Relaxed structures: Fm-3m TaN(100) on I-4 Cu2ZnGeTe4(001)

8 cells of TaN(100) on 2 of Cu2ZnGeTe4(001), with [010] along [110]; the film is strained by −3.4% and −3.4% in the plane and +1.9% along its normal. The learned potential PET-MAD placed the film on the substrate, for up to three pairs of terminations. DFT then relaxed up to 6 Å on each side of the interface, with the rest of the substrate held and the rest of the film rigid, and the same atoms of each slab alone.

The interface (16 Cu, 8 Ge, 48 N, 48 Ta, 32 Te and 8 Zn atoms), relaxed in r2SCAN+rVV10:
160
Lattice="5.9938 5.9938 0 -5.9938 5.9938 0 0 0 50.4" pbc="T T F"
Ge 1.368 9.97 7.314
Te 1.425 7.291 7.425
Te 1.09 2.091 7.639
Te -1.348 10.322 7.624
Te -1.075 3.926 7.65
Cu 3.636 6.529 8.435
Zn 0.06 0.183 9.127
Cu 2.967 3.017 9.134
Zn -0.08 5.886 9.145
Cu 2.914 8.94 9.058
Te -1.522 7.536 10.594
Te 1.458 10.464 10.602
Te -1.576 1.617 10.723
Te 1.525 4.445 10.688
Cu 0 2.997 12.165
Ge -2.997 5.994 12.165
Ge 2.997 5.994 12.165
Cu 0 8.991 12.165
Te 1.432 1.493 13.672
Te -1.432 4.501 13.672
Te 1.432 7.486 13.672
Te -1.432 10.495 13.672
Cu 0 0 15.147
Zn -2.997 2.997 15.147
Zn 2.997 2.997 15.147
Cu 0 5.994 15.147
Te -4.501 4.562 16.622
Te 1.493 4.562 16.622
Te -1.493 7.426 16.622
Te 4.501 7.426 16.622
Ge 0 2.997 18.13
Cu -2.997 5.994 18.13
Cu 2.997 5.994 18.13
Ge 0 8.991 18.13
Te -1.565 4.489 19.637
Te 4.429 4.489 19.637
Te -4.429 7.498 19.637
Te 1.565 7.498 19.637
Zn 0 0 21.113
Cu -2.997 2.997 21.113
Cu 2.997 2.997 21.113
Zn 0 5.994 21.113
Te -1.504 1.565 22.587
Te 1.504 4.429 22.587
Te -1.504 7.559 22.587
Te 1.504 10.423 22.587
Cu 0 2.997 24.095
Ge -2.997 5.994 24.095
Ge 2.997 5.994 24.095
Cu 0 8.991 24.095
Te 1.444 1.53 25.61
Te -1.506 4.386 25.613
Te 1.323 7.385 25.596
Te -1.426 10.499 25.609
Cu 0.002 0.049 27.07
Zn 2.826 8.847 27.143
Zn -3.001 8.969 27.149
Cu -0.157 5.903 27.197
Te -1.341 1.571 28.61
Te -4.52 4.573 28.56
Te -1.074 7.901 28.564
Te 1.82 4.775 28.659
Ge -0.846 4.236 28.861
Cu -2.533 5.955 29.199
N -2.786 6.095 31.24
N -2.788 3.05 31.317
N -5.773 6.071 31.346
N 0.261 6.095 31.338
N 0.266 3.038 31.402
Ta -4.274 4.563 31.447
N 3.233 6.063 31.395
N -2.763 9.078 31.356
N 0.23 9.07 31.39
Ta -1.28 1.567 31.513
Ta 1.745 4.574 31.541
Ta -1.265 7.581 31.453
Ta -1.253 4.567 31.588
Ta -4.244 7.545 31.835
Ta 1.726 7.577 31.838
Ta -1.261 10.565 31.875
Ta -2.725 3.139 33.688
Ta 0.161 3.14 33.695
Ta -2.728 6.035 33.724
Ta 0.166 6.032 33.691
Ta -5.728 6.063 33.697
Ta 3.233 6.08 33.705
Ta -2.752 9.036 33.7
Ta 0.254 9.056 33.708
N -4.277 7.588 34.081
N 1.74 7.56 34.077
N -1.265 10.567 34.139
N -1.26 1.567 34.201
N 1.742 4.569 34.18
N -4.27 4.569 34.261
N -1.258 7.582 34.256
N -1.269 4.577 34.351
N -5.756 6.076 36.042
N -2.774 6.083 36.037
N 3.229 6.073 36.035
N -2.767 9.066 36.04
N -2.768 3.066 36.056
N 0.237 3.073 36.069
N 0.242 6.077 36.057
N 0.24 9.063 36.067
Ta -1.265 1.572 36.426
Ta -4.26 4.577 36.434
Ta 1.737 4.574 36.425
Ta -1.268 7.569 36.433
Ta -1.266 10.568 36.436
Ta -1.272 4.58 36.453
Ta -4.262 7.572 36.455
Ta 1.74 7.563 36.459
Ta -2.763 3.075 38.409
Ta 0.234 3.075 38.409
Ta -5.76 6.072 38.409
Ta -2.763 6.072 38.409
Ta 0.234 6.072 38.409
Ta 3.23 6.072 38.409
Ta -2.763 9.069 38.409
Ta 0.234 9.069 38.409
N -1.264 1.578 38.771
N -4.261 4.575 38.771
N -1.264 4.575 38.771
N 1.732 4.575 38.771
N -4.261 7.572 38.771
N -1.264 7.572 38.771
N 1.732 7.572 38.771
N -1.264 10.569 38.771
N -2.759 3.077 40.726
N 0.238 3.077 40.726
N -5.756 6.074 40.726
N -2.759 6.074 40.726
N 0.238 6.074 40.726
N 3.235 6.074 40.726
N -2.759 9.07 40.726
N 0.238 9.07 40.726
Ta -1.261 1.577 40.999
Ta -4.258 4.573 40.999
Ta -1.261 4.573 40.999
Ta 1.736 4.573 40.999
Ta -4.258 7.57 40.999
Ta -1.261 7.57 40.999
Ta 1.736 7.57 40.999
Ta -1.261 10.567 40.999
Ta -2.762 3.067 42.952
Ta 0.235 3.067 42.952
Ta -5.759 6.064 42.952
Ta -2.762 6.064 42.952
Ta 0.235 6.064 42.952
Ta 3.232 6.064 42.952
Ta -2.762 9.061 42.952
Ta 0.235 9.061 42.952
N -1.263 1.571 43.338
N -4.26 4.568 43.338
N -1.263 4.568 43.338
N 1.734 4.568 43.338
N -4.26 7.564 43.338
N -1.263 7.564 43.338
N 1.734 7.564 43.338
N -1.263 10.561 43.338

The strained slab of Fm-3m TaN(100) alone (48 N and 48 Ta atoms), relaxed in r2SCAN+rVV10:
96
Lattice="5.9938 5.9938 0 -5.9938 5.9938 0 0 0 25.6" pbc="T T F"
N -2.727 3.049 6.315
N 0.271 3.049 6.316
N -5.723 6.045 6.307
N -2.726 6.046 6.317
N 0.271 6.046 6.318
N 3.268 6.046 6.309
N -2.726 9.043 6.311
N 0.27 9.043 6.309
Ta -1.226 1.549 6.769
Ta -4.226 4.549 6.769
Ta -1.226 4.549 6.765
Ta 1.775 4.549 6.769
Ta -4.223 7.546 6.768
Ta -1.226 7.55 6.769
Ta 1.772 7.547 6.768
Ta -1.225 10.544 6.773
Ta -2.731 3.045 9.032
Ta 0.263 3.045 9.031
Ta -5.727 6.042 9.034
Ta -2.731 6.038 9.031
Ta 0.263 6.038 9.03
Ta 3.259 6.042 9.033
Ta -2.734 9.035 9.032
Ta 0.267 9.035 9.032
N -1.234 1.544 9.656
N -4.231 4.542 9.656
N -1.234 4.542 9.658
N 1.764 4.542 9.656
N -4.23 7.539 9.656
N -1.234 7.539 9.656
N 1.763 7.538 9.656
N -1.234 10.535 9.65
N -2.732 3.043 11.424
N 0.265 3.043 11.424
N -5.729 6.04 11.425
N -2.732 6.04 11.424
N 0.265 6.04 11.424
N 3.262 6.04 11.426
N -2.732 9.037 11.427
N 0.264 9.037 11.426
Ta -1.234 1.544 11.815
Ta -4.231 4.541 11.815
Ta -1.234 4.541 11.814
Ta 1.763 4.541 11.815
Ta -4.231 7.538 11.815
Ta -1.234 7.538 11.815
Ta 1.763 7.538 11.815
Ta -1.234 10.535 11.815
Ta -2.732 3.043 13.819
Ta 0.264 3.043 13.819
Ta -5.729 6.04 13.819
Ta -2.733 6.04 13.819
Ta 0.264 6.04 13.819
Ta 3.261 6.04 13.819
Ta -2.733 9.036 13.819
Ta 0.264 9.036 13.819
N -1.234 1.546 14.181
N -4.231 4.543 14.181
N -1.234 4.543 14.181
N 1.763 4.543 14.181
N -4.231 7.54 14.181
N -1.234 7.54 14.181
N 1.763 7.54 14.181
N -1.234 10.537 14.181
N -2.728 3.045 16.136
N 0.269 3.045 16.136
N -5.725 6.041 16.136
N -2.728 6.041 16.136
N 0.269 6.041 16.136
N 3.266 6.041 16.136
N -2.728 9.038 16.136
N 0.269 9.038 16.136
Ta -1.23 1.544 16.409
Ta -4.227 4.541 16.409
Ta -1.23 4.541 16.409
Ta 1.767 4.541 16.409
Ta -4.227 7.538 16.409
Ta -1.23 7.538 16.409
Ta 1.767 7.538 16.409
Ta -1.23 10.535 16.409
Ta -2.731 3.035 18.362
Ta 0.266 3.035 18.362
Ta -5.728 6.032 18.362
Ta -2.731 6.032 18.362
Ta 0.266 6.032 18.362
Ta 3.263 6.032 18.362
Ta -2.731 9.029 18.362
Ta 0.266 9.029 18.362
N -1.232 1.539 18.748
N -4.229 4.535 18.748
N -1.232 4.535 18.748
N 1.764 4.535 18.748
N -4.229 7.532 18.748
N -1.232 7.532 18.748
N 1.765 7.532 18.748
N -1.232 10.529 18.748
